Relaxed structures: I-42d CuBS2(101) on Ia-3 Lu2O3(110)

3 cells of CuBS2(101) on 1 of Lu2O3(110), with [1-3-1] along [1-1-1]; the film is strained by −0.5% and −3.0% in the plane and +1.7% along its normal. The learned potential PET-MAD placed the film on the substrate, for up to three pairs of terminations. DFT then relaxed up to 6 Å on each side of the interface, with the rest of the substrate held and the rest of the film rigid, and the same atoms of each slab alone.

The interface (30 B, 30 Cu, 40 Lu, 60 O and 60 S atoms), relaxed in r2SCAN+rVV10:
220
Lattice="8.8676 0 0 -2.9559 8.3605 0 0 0 53.76" pbc="T T F"
O 4.967 0.748 7.255
Lu 1.667 4.94 7.328
O 3.803 4.956 7.334
O 5.231 7.742 7.257
O -0.438 5.33 7.423
Lu 4.214 2.812 7.521
Lu -1.708 7.018 7.541
O 1.951 2.932 7.597
O 6.278 3.157 7.648
Lu 7.052 1.133 7.701
Lu 4.241 6.384 8.834
O -0.742 8.266 8.865
O 1.949 6.173 8.995
Lu -1.437 4.136 9.086
O -0.464 2.188 9.15
Lu 1.444 8.334 9.169
O 6.373 6.112 9.264
O 6.568 0.085 9.526
Lu 1.635 1.945 9.467
O 3.904 2.103 9.511
O 3.954 5.439 10.848
Lu -1.287 7.152 10.828
O 6.369 3.146 10.876
Lu 7.564 1.327 11.039
O -0.446 5.077 10.969
O 1.973 3.367 11.129
Lu 1.678 5.506 11.061
O 0.82 0.745 11.226
O 0.807 7.6 11.212
Lu 4.249 3.291 11.277
Lu 7.194 4.319 12.63
O -2.252 6.504 12.635
O 3.788 8.356 12.55
O 3.659 1.77 12.785
Lu 1.478 2.09 12.87
Lu 4.434 6.27 12.87
O -0.704 2.41 12.955
O 2.252 6.037 13.105
Lu 1.674 8.222 13.11
O 5.079 4.185 13.19
Lu 7.586 0.906 14.44
O 2.123 3.41 14.516
O -0.832 4.946 14.524
O 0.971 0.819 14.601
Lu 4.238 2.858 14.68
Lu -1.674 7.038 14.68
O 5.463 1.048 14.844
O 4.941 7.134 14.836
O 0.449 7.459 14.759
Lu 1.282 5.364 14.92
O 5.208 4.094 16.17
O 7.896 2.046 16.255
Lu 1.282 2.229 16.25
O 2.507 6.411 16.405
Lu 4.434 0 16.49
Lu -1.478 4.18 16.49
O 3.405 1.95 16.575
Lu 4.63 6.132 16.73
O -1.985 6.315 16.725
O 0.703 4.267 16.81
O 0.971 1.226 18.144
Lu 4.63 2.997 18.06
O 0.449 7.312 18.136
O 5.463 0.901 18.221
Lu 7.586 1.322 18.3
Lu 1.674 5.503 18.3
O 4.941 7.541 18.379
O 6.744 3.414 18.456
O 3.788 4.951 18.464
Lu -1.674 7.454 18.54
O 0.82 4.155 19.765
Lu 4.224 0.127 19.914
O 3.693 2.313 19.914
Lu 1.46 2.055 20.111
O 6.619 5.965 20.06
Lu 4.445 6.281 20.096
O 2.265 6.607 20.158
Lu -1.288 4.042 20.342
O 8.122 1.828 20.357
O -0.839 8.348 20.385
Lu 1.701 5.065 21.633
O 3.943 4.962 21.746
O 5.024 7.59 21.838
Lu 4.178 2.875 21.928
O 5.004 0.829 22.025
O 1.989 2.898 22.027
O 6.336 3.281 21.996
Lu -1.655 7.03 22.004
O -0.408 5.205 22.082
Lu 7.17 1.199 22.193
O 2.148 6.421 23.144
O 2.393 0.114 23.168
O -0.418 2.284 23.398
Lu 4.284 6.321 23.413
Lu -1.448 4.158 23.615
O 6.306 5.887 23.599
Lu 1.418 8.147 23.841
Lu 1.531 1.87 23.881
O 3.209 3.207 24.291
O 6.597 0.018 24.418
S 0.248 0.173 25.531
S 5.541 3.03 25.455
B 3.718 3.165 25.522
S 1.075 5.74 25.589
B 4.245 8.236 25.672
S 3.156 0.611 26.235
S 4.141 6.257 26.22
S -0.597 3.394 26.413
B -0.368 5.217 26.56
B 2.518 5.556 26.89
B -1.413 8.248 26.879
B 6.564 2.688 27.018
S 2.807 3.681 27.116
S 6.582 0.81 27.263
S -1.479 6.367 27.338
Cu 4.549 0.2 27.939
Cu 0.906 2.896 28.036
Cu 5.413 5.688 27.98
S 0.985 0.761 28.564
S 5.901 3.566 28.584
S 1.942 6.387 28.554
Cu 7.738 0.294 29.085
Cu 3.749 3.091 29.058
Cu -0.178 5.871 29.059
S 3.795 1.006 29.892
S -0.125 3.784 29.887
S 4.761 6.585 29.903
B 1.967 0.516 30.203
B 6.895 3.299 30.21
B 2.93 6.095 30.203
S 6.776 1.45 30.762
S 2.835 4.237 30.762
S -1.107 7.024 30.762
B 5.076 0.723 31.317
B 1.135 3.51 31.317
B 6.061 6.297 31.317
S 1.276 1.619 31.624
S 6.203 4.406 31.624
S 2.261 7.193 31.624
Cu 8.17 0.95 32.447
Cu 4.229 3.737 32.447
Cu 0.287 6.523 32.447
S 4.52 1.579 32.976
S 0.578 4.365 32.976
S 5.505 7.152 32.976
Cu 2.39 1.135 33.504
Cu 7.317 3.922 33.504
Cu 3.376 6.708 33.504
S 7.344 1.839 34.327
S 3.403 4.626 34.327
S -0.538 7.413 34.327
B 5.514 1.339 34.634
B 1.572 4.126 34.634
B -2.369 6.913 34.634
S 1.454 2.285 35.191
S 6.381 5.072 35.191
S 2.439 7.859 35.191
B -0.246 1.558 35.746
B 4.68 4.345 35.746
B 0.739 7.131 35.746
S 4.822 2.453 36.052
S 0.881 5.24 36.052
S 5.808 8.027 36.052
Cu 2.848 1.784 36.876
Cu -1.093 4.571 36.876
Cu 3.833 7.358 36.876
S -0.802 2.413 37.405
S 4.124 5.2 37.405
S 0.183 7.987 37.405
Cu 5.936 1.969 37.933
Cu 1.995 4.756 37.933
Cu -1.946 7.543 37.933
S 2.023 2.674 38.755
S -1.918 5.461 38.755
S 3.008 8.248 38.755
B 0.192 2.174 39.063
B 5.118 4.96 39.063
B 1.177 7.747 39.063
S 0.074 0.333 39.62
S 5 3.119 39.62
S 1.059 5.906 39.62
B 3.3 2.392 40.175
B -0.641 5.179 40.175
B 4.285 7.966 40.175
S 3.442 0.501 40.481
S -0.5 3.288 40.481
S 4.427 6.075 40.481
Cu 6.394 2.619 41.305
Cu 2.453 5.406 41.305
Cu -1.488 8.192 41.305
S 6.676 0.455 41.832
S 2.735 3.242 41.832
S -1.206 6.029 41.832
Cu 4.547 0.004 42.349
Cu 0.606 2.791 42.349
Cu 5.532 5.577 42.349
S 0.631 0.713 43.188
S 5.557 3.5 43.188
S 1.616 6.286 43.188
B 7.676 0.197 43.48
B 3.735 2.984 43.48
B -0.207 5.771 43.48
S 3.616 1.136 44.041
S -0.325 3.923 44.041
S 4.601 6.71 44.041
B 1.891 0.452 44.64
B 6.818 3.239 44.64
B 2.877 6.025 44.64
S 6.92 1.31 44.88
S 2.979 4.097 44.88
S -0.962 6.884 44.88
Cu 5.054 0.298 45.504
Cu 1.113 3.085 45.504
Cu 6.04 5.871 45.504
Cu -0.39 1.173 46.294
Cu 4.536 3.96 46.294
Cu 0.595 6.747 46.294
S 1.697 1.133 46.435
S 6.624 3.92 46.435
S 2.683 6.707 46.435

The strained slab of I-42d CuBS2(101) alone (30 B, 30 Cu and 60 S atoms), relaxed in r2SCAN+rVV10:
120
Lattice="8.8676 0 0 -2.9559 8.3605 0 0 0 34.56" pbc="T T F"
S 0.215 0.167 6.839
S 5.143 2.954 6.84
S 1.201 5.74 6.84
S 3.214 0.591 7.485
S -0.726 3.378 7.484
S 4.2 6.164 7.484
B 3.608 2.388 7.664
B -0.333 5.175 7.664
B 4.593 7.962 7.664
B 6.474 2.739 8.176
B 2.532 5.526 8.176
B -1.41 8.312 8.176
S 6.515 0.797 8.559
S 2.574 3.584 8.559
S -1.367 6.37 8.559
Cu 4.534 0.123 9.267
Cu 0.594 2.91 9.267
Cu 5.52 5.697 9.267
S 0.961 0.766 9.849
S 5.888 3.553 9.849
S 1.946 6.34 9.849
Cu 7.699 0.284 10.367
Cu 3.758 3.071 10.367
Cu -0.183 5.858 10.367
S 3.768 0.986 11.19
S -0.174 3.773 11.19
S 4.753 6.56 11.19
B 1.934 0.504 11.498
B 6.861 3.291 11.498
B 2.919 6.078 11.498
S 6.75 1.435 12.057
S 2.809 4.222 12.057
S -1.132 7.009 12.057
B 5.05 0.708 12.612
B 1.109 3.495 12.612
B 6.035 6.281 12.612
S 1.251 1.604 12.918
S 6.177 4.39 12.918
S 2.236 7.177 12.918
Cu 8.144 0.934 13.742
Cu 4.203 3.721 13.742
Cu 0.262 6.508 13.742
S 4.494 1.563 14.271
S 0.553 4.35 14.271
S 5.479 7.137 14.271
Cu 2.365 1.119 14.799
Cu 7.291 3.906 14.799
Cu 3.35 6.693 14.799
S 7.319 1.824 15.621
S 3.378 4.611 15.621
S -0.563 7.398 15.621
B 5.488 1.324 15.929
B 1.547 4.111 15.929
B -2.394 6.897 15.929
S 1.429 2.27 16.485
S 6.355 5.056 16.485
S 2.414 7.843 16.485
B -0.272 1.542 17.04
B 4.655 4.329 17.04
B 0.714 7.116 17.04
S 4.797 2.438 17.347
S 0.856 5.225 17.347
S 5.782 8.012 17.347
Cu 2.822 1.769 18.171
Cu -1.119 4.556 18.171
Cu 3.808 7.343 18.171
S -0.828 2.398 18.699
S 4.099 5.185 18.699
S 0.158 7.971 18.699
Cu 5.911 1.954 19.227
Cu 1.97 4.741 19.227
Cu -1.972 7.528 19.227
S 1.997 2.659 20.05
S 6.924 5.445 20.05
S 2.982 8.232 20.05
B 0.166 2.158 20.357
B 5.093 4.945 20.357
B 1.152 7.732 20.357
S 0.048 0.317 20.914
S 4.975 3.104 20.914
S 1.033 5.891 20.914
B 3.274 2.377 21.469
B -0.667 5.164 21.469
B 4.26 7.951 21.469
S 3.416 0.486 21.776
S -0.525 3.273 21.776
S 4.401 6.059 21.776
Cu 6.368 2.603 22.599
Cu 2.427 5.39 22.599
Cu -1.514 8.177 22.599
S 6.651 0.44 23.127
S 2.709 3.227 23.127
S -1.232 6.014 23.127
Cu 0.58 2.775 23.644
Cu 5.507 5.562 23.644
Cu 1.566 8.349 23.644
S 0.605 0.697 24.482
S 5.532 3.484 24.482
S 1.59 6.271 24.482
B 7.65 0.182 24.774
B 3.709 2.969 24.774
B -0.232 5.755 24.774
S 3.59 1.121 25.336
S -0.351 3.908 25.336
S 4.576 6.695 25.336
B 1.866 0.436 25.935
B 6.792 3.223 25.935
B 2.851 6.01 25.935
S 6.895 1.295 26.175
S 2.953 4.082 26.175
S -0.988 6.869 26.175
Cu 5.029 0.282 26.798
Cu 1.088 3.069 26.798
Cu 6.014 5.856 26.798
Cu 8.452 1.158 27.588
Cu 4.511 3.945 27.588
Cu 0.57 6.731 27.588
S 1.672 1.118 27.73
S 6.598 3.904 27.73
S 2.657 6.691 27.73

The interface (30 B, 30 Cu, 40 Lu, 60 O and 60 S atoms), relaxed in r2SCAN+rVV10:
220
Lattice="8.8676 0 0 -2.9559 8.3605 0 0 0 53.76" pbc="T T F"
O 0.826 4.126 7.115
O 3.718 2.289 7.199
Lu 4.181 0.213 7.345
O 6.438 5.718 7.337
O 2.374 6.754 7.356
Lu 1.488 2.146 7.519
Lu 4.46 6.322 7.556
O 2.187 0.006 7.739
O 8.203 1.874 7.706
Lu -1.201 4.028 7.697
Lu 1.667 5.172 8.787
O 5.077 0.771 9.126
O 3.911 5.049 9.098
Lu -1.661 7.018 9.117
O 5.08 7.588 9.069
Lu 4.254 2.891 9.202
O 1.996 2.998 9.397
O 6.369 3.281 9.364
O -0.438 5.22 9.354
Lu 7.225 1.225 9.461
O -0.718 8.261 10.717
O 1.968 6.208 10.795
Lu 4.228 6.411 10.844
O -0.435 2.232 10.989
Lu -1.466 4.191 11.061
O 6.359 6.129 11.136
Lu 1.472 8.357 11.076
Lu 1.685 1.959 11.289
O 3.935 2.155 11.295
O 6.63 0.071 11.401
Lu -1.282 7.177 12.647
O 6.361 3.132 12.723
O 3.927 5.407 12.731
O -0.449 5.082 12.808
Lu 7.586 1.322 12.887
Lu 1.674 5.503 12.887
O 1.985 3.361 12.966
O 0.832 7.595 13.043
O 0.832 0.77 13.051
Lu 4.238 3.274 13.127
O 3.788 8.356 14.377
Lu 7.194 4.319 14.457
O -2.252 6.504 14.462
O 3.659 1.77 14.612
Lu 1.478 2.09 14.697
Lu 4.434 6.27 14.697
O -0.704 2.41 14.782
O 2.252 6.037 14.932
Lu 1.674 8.222 14.937
O 5.079 4.185 15.017
Lu 7.586 0.906 16.267
O 2.123 3.41 16.343
O 0.971 0.819 16.428
O -0.832 4.946 16.351
Lu 4.238 2.858 16.507
Lu -1.674 7.038 16.507
O 0.449 7.459 16.586
O 5.463 1.048 16.671
Lu 1.282 5.364 16.747
O 4.941 7.134 16.663
O 5.208 4.094 17.997
O 7.896 2.046 18.082
Lu 1.282 2.229 18.077
O 2.507 6.411 18.232
Lu 4.434 0 18.317
Lu -1.478 4.18 18.317
O 3.405 1.95 18.402
O 0.703 4.267 18.637
Lu 4.63 6.132 18.557
O -1.985 6.315 18.552
Lu 4.647 3.002 19.908
O 0.958 1.211 19.963
O 0.429 7.311 19.974
O 5.452 0.896 20.072
Lu 7.574 1.324 20.121
Lu 1.685 5.494 20.124
O 6.783 3.435 20.24
O 4.924 7.539 20.194
O 3.784 4.946 20.293
Lu -1.715 7.453 20.352
O 3.572 2.247 21.644
O 0.855 4.183 21.645
Lu 4.194 0.089 21.689
Lu 1.42 2.078 21.923
O 6.57 5.991 21.865
Lu 4.381 6.287 22.005
O 2.218 6.574 22.024
Lu -1.314 4.095 22.144
O 8.183 1.857 22.156
O -0.87 8.345 22.314
O 6.101 3.037 23.102
Lu 1.647 5.057 23.501
O 5.023 7.714 23.483
Lu 4.125 2.763 23.616
O 3.876 4.895 23.59
O 4.977 0.691 23.676
Lu -1.798 7.075 23.672
Lu 7.044 1.245 23.839
O 1.917 2.931 23.884
O -0.505 5.38 23.938
Cu 1.758 7.988 25.208
Cu 4.775 4.948 25.327
Cu 0.951 2.631 25.487
S 0.952 0.369 25.846
S 6.03 3.111 25.855
Cu -0.367 5.44 26.021
S 1.867 5.989 25.985
Cu 4.857 8.239 26.631
Cu 3.983 2.737 26.723
S 3.713 0.581 27.189
S -0.22 3.405 27.223
S 4.647 6.12 27.209
B 1.847 0.117 27.512
B 6.796 2.911 27.563
B 2.774 5.759 27.6
S -1.188 6.552 27.924
S 6.67 1.035 28.075
S 2.706 3.867 28.078
B 4.965 0.316 28.645
B 1.035 3.095 28.647
B 6 5.868 28.598
S 1.197 1.198 28.968
S 6.131 3.998 28.981
S 2.139 6.815 29.033
Cu 8.072 0.534 29.744
Cu 4.127 3.348 29.728
Cu 0.122 6.121 29.705
S 4.43 1.201 30.294
S 0.493 3.972 30.295
S 5.438 6.743 30.264
Cu 2.317 0.718 30.814
Cu 7.244 3.505 30.814
Cu 3.303 6.292 30.814
S 7.271 1.422 31.637
S 3.33 4.209 31.637
S -0.611 6.996 31.637
B 5.441 0.922 31.944
B 1.499 3.709 31.944
B 6.426 6.496 31.944
S 1.381 1.868 32.501
S 6.308 4.655 32.501
S 2.366 7.442 32.501
B -0.319 1.141 33.056
B 4.607 3.927 33.056
B 0.666 6.714 33.056
S 4.749 2.036 33.363
S 0.808 4.823 33.363
S 5.734 7.61 33.363
Cu 2.775 1.367 34.186
Cu -1.166 4.154 34.186
Cu 3.76 6.941 34.186
S 7.993 1.996 34.715
S 4.051 4.783 34.715
S 0.11 7.57 34.715
Cu 5.863 1.552 35.243
Cu 1.922 4.339 35.243
Cu -2.019 7.126 35.243
S 1.95 2.257 36.066
S 6.876 5.044 36.066
S 2.935 7.83 36.066
B 0.119 1.757 36.373
B 5.045 4.543 36.373
B 1.104 7.33 36.373
S 4.927 2.703 36.93
S 0.986 5.489 36.93
S 5.912 8.276 36.93
B 3.227 1.975 37.485
B -0.714 4.762 37.485
B 4.212 7.549 37.485
S 3.369 0.084 37.791
S -0.573 2.871 37.791
S 4.354 5.658 37.791
Cu 6.321 2.202 38.615
Cu 2.38 4.989 38.615
Cu -1.561 7.775 38.615
S 6.612 0.044 39.144
S 2.671 2.831 39.144
S -1.27 5.617 39.144
Cu 0.542 2.387 39.672
Cu 5.468 5.174 39.672
Cu 1.527 7.961 39.672
S 0.569 0.304 40.495
S 5.496 3.091 40.495
S 1.555 5.878 40.495
B 3.665 2.591 40.802
B -0.276 5.378 40.802
B 4.65 8.165 40.802
S 3.547 0.75 41.359
S -0.395 3.537 41.359
S 4.532 6.324 41.359
B 1.837 0.019 41.91
B 6.763 2.806 41.91
B 2.822 5.593 41.91
S 6.914 0.921 42.212
S 2.972 3.708 42.212
S -0.969 6.495 42.212
Cu 4.957 0.223 43.052
Cu 1.016 3.01 43.052
Cu 5.942 5.797 43.052
S 1.268 0.845 43.565
S 6.195 3.632 43.565
S 2.253 6.419 43.565
Cu 7.982 0.503 44.135
Cu 4.041 3.289 44.135
Cu 0.1 6.076 44.135
S 4.077 1.191 44.872
S 0.135 3.978 44.872
S 5.062 6.765 44.872
B 2.226 0.567 45.241
B 7.153 3.354 45.241
B 3.211 6.141 45.241
B 5.546 0.601 45.766
B 1.605 3.388 45.766
B 6.532 6.174 45.766
S 7.109 1.57 45.946
S 3.168 4.357 45.946
S -0.773 7.144 45.946
S 1.574 1.744 46.584
S 6.501 4.531 46.584
S 2.56 7.318 46.584

The strained slab of I-42d CuBS2(101) alone (30 B, 30 Cu and 60 S atoms), relaxed in r2SCAN+rVV10:
120
Lattice="8.8676 0 0 -2.9559 8.3605 0 0 0 34.56" pbc="T T F"
S 1.152 0.059 6.838
S 6.079 2.846 6.838
S 2.138 5.633 6.838
Cu 0.418 2.011 6.963
Cu 5.346 4.798 6.963
Cu 1.404 7.585 6.963
Cu 4.008 2.749 7.737
Cu 0.067 5.536 7.737
Cu 4.993 8.322 7.737
S 3.702 0.639 8.384
S -0.239 3.425 8.384
S 4.687 6.212 8.384
B 1.843 0.102 8.635
B 6.77 2.889 8.635
B 2.828 5.676 8.635
S 6.707 1.028 9.221
S 2.766 3.815 9.221
S -1.175 6.602 9.221
B 5.011 0.299 9.791
B 1.07 3.086 9.791
B 5.996 5.872 9.791
S 1.194 1.199 10.091
S 6.12 3.986 10.091
S 2.179 6.772 10.091
Cu 8.09 0.529 10.905
Cu 4.149 3.316 10.905
Cu 0.207 6.103 10.905
S 4.434 1.161 11.437
S 0.493 3.948 11.437
S 5.419 6.735 11.437
Cu 2.305 0.699 11.96
Cu 7.232 3.485 11.96
Cu 3.29 6.272 11.96
S 7.259 1.403 12.782
S 3.318 4.19 12.782
S -0.623 6.977 12.782
B 5.428 0.903 13.09
B 1.487 3.69 13.09
B 6.414 6.476 13.09
S 1.369 1.849 13.647
S 6.295 4.636 13.647
S 2.354 7.422 13.647
B -0.331 1.121 14.202
B 4.595 3.908 14.202
B 0.654 6.695 14.202
S 4.737 2.017 14.508
S 0.796 4.804 14.508
S 5.722 7.591 14.508
Cu 2.763 1.348 15.332
Cu -1.178 4.135 15.332
Cu 3.748 6.922 15.332
S 7.98 1.977 15.861
S 4.039 4.764 15.861
S 0.098 7.551 15.861
Cu 5.851 1.533 16.389
Cu 1.91 4.32 16.389
Cu -2.031 7.107 16.389
S 1.938 2.238 17.211
S 6.864 5.024 17.211
S 2.923 7.811 17.211
B 0.107 1.737 17.519
B 5.033 4.524 17.519
B 1.092 7.311 17.519
S 4.915 2.683 18.076
S 0.974 5.47 18.076
S 5.9 8.257 18.076
B 3.215 1.956 18.631
B -0.726 4.743 18.631
B 4.2 7.53 18.631
S 3.357 0.065 18.937
S -0.585 2.852 18.937
S 4.342 5.638 18.937
Cu 6.309 2.183 19.761
Cu 2.368 4.969 19.761
Cu -1.574 7.756 19.761
S 6.6 0.025 20.289
S 2.659 2.811 20.289
S -1.282 5.598 20.289
Cu 0.529 2.368 20.818
Cu 5.456 5.154 20.818
Cu 1.515 7.941 20.818
S 0.557 0.285 21.64
S 5.484 3.072 21.64
S 1.542 5.859 21.64
B 3.653 2.572 21.948
B -0.288 5.359 21.948
B 4.638 8.146 21.948
S 3.534 0.731 22.504
S -0.407 3.518 22.504
S 4.52 6.304 22.504
B 1.824 0 23.055
B 6.751 2.787 23.055
B 2.81 5.574 23.055
S 6.901 0.902 23.358
S 2.96 3.688 23.358
S -0.981 6.475 23.358
Cu 4.944 0.204 24.197
Cu 1.003 2.991 24.197
Cu 5.93 5.778 24.197
S 1.256 0.826 24.71
S 6.182 3.613 24.71
S 2.241 6.4 24.71
Cu 7.97 0.483 25.28
Cu 4.029 3.27 25.28
Cu 0.088 6.057 25.28
S 4.064 1.172 26.018
S 0.123 3.959 26.018
S 5.05 6.746 26.018
B 2.214 0.548 26.386
B 7.14 3.335 26.386
B 3.199 6.121 26.386
B 5.534 0.581 26.912
B 1.593 3.368 26.912
B 6.52 6.155 26.912
S 7.097 1.551 27.091
S 3.156 4.338 27.091
S -0.786 7.124 27.091
S 1.562 1.725 27.729
S 6.489 4.512 27.729
S 2.548 7.299 27.729

The interface (30 B, 30 Cu, 40 Lu, 60 O and 60 S atoms), relaxed in r2SCAN+rVV10:
220
Lattice="8.8676 0 0 -2.9559 8.3605 0 0 0 53.76" pbc="T T F"
O 4.967 0.748 7.152
Lu 1.667 4.94 7.225
O 3.803 4.956 7.231
O 5.231 7.742 7.154
O -0.438 5.33 7.32
Lu 4.214 2.812 7.418
Lu -1.708 7.018 7.438
O 1.951 2.932 7.494
O 6.278 3.157 7.545
Lu 7.052 1.133 7.598
Lu 4.241 6.384 8.731
O -0.742 8.266 8.762
O 1.949 6.173 8.892
O -0.464 2.188 9.047
Lu -1.437 4.136 8.983
Lu 1.444 8.334 9.066
O 6.373 6.112 9.161
O 6.568 0.085 9.423
Lu 1.635 1.945 9.364
O 3.904 2.103 9.407
O 3.954 5.439 10.745
Lu -1.287 7.152 10.725
O 6.369 3.146 10.773
Lu 7.564 1.327 10.936
O -0.446 5.077 10.866
O 1.973 3.367 11.026
Lu 1.678 5.506 10.958
O 0.82 0.745 11.123
O 0.807 7.6 11.109
Lu 4.249 3.291 11.174
O 3.788 8.356 12.447
Lu 7.194 4.319 12.527
O -2.252 6.504 12.532
O 3.659 1.77 12.682
Lu 1.478 2.09 12.767
Lu 4.434 6.27 12.767
O -0.704 2.41 12.852
O 2.252 6.037 13.002
Lu 1.674 8.222 13.007
O 5.079 4.185 13.087
Lu 7.586 0.906 14.337
O 2.123 3.41 14.413
O -0.832 4.946 14.421
O 0.971 0.819 14.498
Lu 4.238 2.858 14.577
Lu -1.674 7.038 14.577
O 5.463 1.048 14.741
O 4.941 7.134 14.733
O 0.449 7.459 14.656
Lu 1.282 5.364 14.817
Lu 1.282 2.229 16.147
O 5.208 4.094 16.067
O 7.896 2.046 16.152
O 2.507 6.411 16.302
Lu 4.434 0 16.387
Lu -1.478 4.18 16.387
O 3.405 1.95 16.472
Lu 4.63 6.132 16.627
O -1.985 6.315 16.622
O 0.703 4.267 16.707
O 0.971 1.226 18.041
Lu 4.63 2.997 17.957
O 0.449 7.312 18.033
O 5.463 0.901 18.118
Lu 7.586 1.322 18.197
Lu 1.674 5.503 18.197
O 4.941 7.541 18.276
O 6.744 3.414 18.353
O 3.788 4.951 18.361
Lu -1.674 7.454 18.437
O 0.839 4.183 19.713
Lu 4.219 0.143 19.758
O 3.653 2.323 19.76
O 6.608 5.945 19.948
Lu 1.478 2.07 20.028
Lu 4.435 6.29 20.011
O 2.249 6.603 20.098
O 8.157 1.855 20.221
Lu -1.263 4.044 20.232
O -0.859 8.336 20.276
O 5.121 0.823 21.626
Lu 1.684 5.111 21.602
O 3.911 5.056 21.749
O 5.082 7.563 21.722
Lu 4.264 2.927 21.779
O 6.396 3.308 21.931
Lu -1.676 7.033 21.882
O 2.072 2.996 21.957
O -0.444 5.23 22.005
Lu 7.269 1.192 22.083
O 2.335 0.121 22.958
O -0.246 2.315 23.24
O 1.909 6.321 23.41
Lu 4.216 6.442 23.42
Lu 4.456 0.106 23.493
Lu -1.411 4.152 23.53
Lu 1.749 1.897 23.744
O 3.965 2.219 23.809
O 6.302 5.937 23.79
O 6.601 0.107 23.932
Cu 4.063 3.456 25.182
Cu 1.093 6.225 25.183
Cu 7.701 0.467 25.461
S -0.058 8.222 25.808
S 7.827 2.723 25.858
S 3.96 5.449 25.913
Cu 6.184 6.002 25.944
Cu 4.932 0.343 26.614
Cu 0.985 3.171 26.612
S -2.78 8.035 27.124
S 5.121 2.49 27.173
S 1.216 5.288 27.189
B 2.052 0.112 27.477
B 6.97 2.984 27.515
B 3.09 5.673 27.561
S 7.039 4.899 27.908
S 2.177 1.998 27.997
S 3.166 7.562 28.036
B 3.866 2.741 28.603
B -0.146 5.56 28.571
B 4.847 8.328 28.586
S 7.637 1.864 28.939
S -0.263 7.427 28.937
S 3.727 4.607 28.986
Cu 0.778 2.515 29.677
Cu 5.73 5.314 29.681
Cu 1.742 8.074 29.686
S 0.431 4.672 30.222
S 5.381 7.458 30.247
S 4.394 1.861 30.254
Cu 6.509 2.345 30.772
Cu 2.568 5.131 30.772
Cu -1.373 7.918 30.772
S 1.555 1.64 31.594
S 6.481 4.427 31.594
S 2.54 7.214 31.594
B 3.386 2.14 31.902
B -0.555 4.927 31.902
B 4.371 7.714 31.902
S 7.445 1.194 32.459
S 3.504 3.981 32.459
S -0.437 6.768 32.459
B 0.278 1.922 33.014
B 5.204 4.709 33.014
B 1.263 7.495 33.014
S 4.077 1.026 33.32
S 0.136 3.813 33.32
S 5.063 6.6 33.32
Cu 6.051 1.695 34.144
Cu 2.11 4.482 34.144
Cu -1.831 7.269 34.144
S 0.834 1.066 34.673
S 5.76 3.853 34.673
S 1.819 6.64 34.673
Cu 2.963 1.51 35.201
Cu -0.978 4.297 35.201
Cu 3.948 7.084 35.201
S 6.877 0.806 36.023
S 2.935 3.592 36.023
S -1.006 6.379 36.023
B -0.16 1.306 36.331
B 4.766 4.093 36.331
B 0.825 6.88 36.331
S 3.899 0.36 36.887
S -0.042 3.147 36.887
S 4.885 5.934 36.887
B 5.599 1.087 37.442
B 1.658 3.874 37.442
B -2.283 6.661 37.442
S 0.531 0.192 37.749
S 5.458 2.978 37.749
S 1.517 5.765 37.749
Cu 2.505 0.861 38.572
Cu 7.432 3.648 38.572
Cu 3.491 6.434 38.572
S 6.155 0.232 39.101
S 2.214 3.019 39.101
S -1.727 5.806 39.101
Cu 8.285 0.676 39.629
Cu 4.344 3.462 39.629
Cu 0.403 6.249 39.629
S -0.61 2.758 40.452
S 4.316 5.545 40.452
S 0.375 8.332 40.452
B 5.162 0.471 40.759
B 1.22 3.258 40.759
B 6.147 6.045 40.759
S 5.28 2.312 41.316
S 1.339 5.099 41.316
S -2.602 7.886 41.316
B 2.063 0.256 41.867
B 6.99 3.043 41.867
B 3.049 5.83 41.867
S 1.913 2.142 42.17
S 6.839 4.928 42.17
S 2.898 7.715 42.17
Cu 7.811 0.052 43.009
Cu 3.87 2.839 43.009
Cu -0.071 5.626 43.009
S 7.558 2.217 43.522
S 3.617 5.004 43.522
S -0.324 7.791 43.522
Cu 0.844 2.56 44.092
Cu 5.771 5.347 44.092
Cu 1.83 8.133 44.092
S 4.75 1.871 44.83
S 0.809 4.658 44.83
S 5.735 7.445 44.83
B 6.6 2.495 45.198
B 2.659 5.282 45.198
B -1.282 8.069 45.198
B 3.28 2.462 45.724
B -0.661 5.249 45.724
B 4.265 8.036 45.724
S 1.717 1.492 45.903
S 6.644 4.279 45.903
S 2.703 7.066 45.903
S 7.252 1.318 46.541
S 3.311 4.105 46.541
S -0.63 6.892 46.541
